Relaxed crystal structures

Sc2(TeO3)3 (P21/c), relaxed in r2SCAN:
{"group": "P2_1/c", "cell": {"a": 5.26, "b": 24.391, "c": 7.402, "beta": 116.52}, "sites": [["Sc", "4e", 0.1213, 0.16, 0.129], ["Sc", "4e", 0.1653, 0.0291, 0.3644], ["Te", "4e", 0.2213, 0.6164, 0.0203], ["Te", "4e", 0.445, 0.5643, 0.6025], ["Te", "4e", 0.5088, 0.2235, 0.8394], ["O", "4e", 0.0405, 0.5468, 0.9462], ["O", "4e", 0.0578, 0.6191, 0.1988], ["O", "4e", 0.1424, 0.7257, 0.4305], ["O", "4e", 0.1858, 0.6159, 0.6119], ["O", "4e", 0.1892, 0.5166, 0.4082], ["O", "4e", 0.3054, 0.184, 0.9485], ["O", "4e", 0.4163, 0.0908, 0.2914], ["O", "4e", 0.4207, 0.2034, 0.3704], ["O", "4e", 0.4651, 0.5278, 0.8363]]}
